Relaxed surfaces of HgCd3Na8Br16 (Pm)

Miller indices refer to the conventional cell with roughly a = 7.2 Å, b = 4.1 Å, c = 25.9 Å, beta = 94.7°. A slab's termination, or an adsorbate's site, needn't be the most stable one. Unless it was free, the lattice is the bulk crystal's, which may come from another functional.

A (001) slab (16 Br, 3 Cd, 1 Hg and 8 Na atoms), relaxed in r2SCAN+rVV10 with the first 16 atoms held:
28
Lattice="4.1392 0 0 0 7.2007 0 0 0 37.8551" pbc="T T F"
Hg 2.07 5.886 12.295
Br 2.07 3.574 13.804
Br 0 6.893 13.959
Cd 0 4.567 15.418
Br 0 2.418 17.01
Br 2.07 5.824 16.998
Na 2.07 3.488 18.738
Na 0 7.164 18.667
Br 2.07 1.112 20.402
Br 0 4.746 20.416
Na 0 2.338 22.125
Na 2.07 5.926 22.124
Br 2.07 3.543 23.847
Br 0 7.128 23.812
Na 2.07 1.14 25.511
Na 0 4.736 25.577
Br 2.07 5.68 7.406
Br 0 1.974 7.473
Cd 0 6.865 8.677
Na 2.07 3.237 8.86
Br 2.07 0.734 10.596
Br 0 4.666 10.606
Br 2.07 6.03 27.246
Br 0 2.237 27.258
Na 2.07 3.611 29.034
Cd 0 7.174 29.202
Br 2.07 1.151 30.448
Br 0 4.888 30.433

A (001) slab (32 Br, 6 Cd, 2 Hg and 16 Na atoms), relaxed in r2SCAN+rVV10 with the first 30 atoms held:
56
Lattice="4.1392 0 0 0 7.2007 0 0 0 63.9471" pbc="T T F"
Na 2.07 3.488 18.738
Na 0 7.164 18.667
Br 2.07 1.112 20.402
Br 0 4.746 20.416
Na 0 2.338 22.125
Na 2.07 5.926 22.124
Br 2.07 3.543 23.847
Br 0 7.128 23.812
Na 2.07 1.14 25.511
Na 0 4.736 25.577
Br 2.07 6.028 27.239
Br 0 2.228 27.254
Na 2.07 3.611 29.006
Cd 0 7.187 29.214
Br 2.07 1.166 30.445
Br 0 4.88 30.405
Br 2.07 3.711 33.502
Br 0 0.036 33.586
Cd 0 4.906 34.755
Na 2.07 1.287 34.982
Br 0 2.713 36.7
Br 2.07 5.973 36.676
Hg 2.07 3.935 38.387
Br 2.07 1.623 39.896
Br 0 4.942 40.051
Cd 0 2.616 41.51
Br 0 0.467 43.102
Br 2.07 3.873 43.09
Na 2.07 1.537 44.83
Na 0 5.213 44.759
Br 2.07 5.681 7.401
Br 0 1.974 7.47
Cd 0 6.864 8.673
Na 2.07 3.239 8.852
Br 2.07 0.735 10.592
Br 0 4.665 10.6
Hg 2.07 5.886 12.287
Br 2.07 3.576 13.804
Br 0 6.889 13.96
Cd 0 4.566 15.417
Br 0 2.419 17.014
Br 2.07 5.823 17.003
Br 0 2.795 46.513
Br 2.07 6.361 46.498
Na 0 0.385 48.216
Na 2.07 3.976 48.216
Br 2.07 1.591 49.941
Br 0 5.177 49.912
Na 2.07 6.394 51.606
Na 0 2.779 51.667
Br 2.07 4.076 53.334
Br 0 0.283 53.355
Na 2.07 1.661 55.126
Cd 0 5.227 55.293
Br 0 2.94 56.525
Br 2.07 6.401 56.543
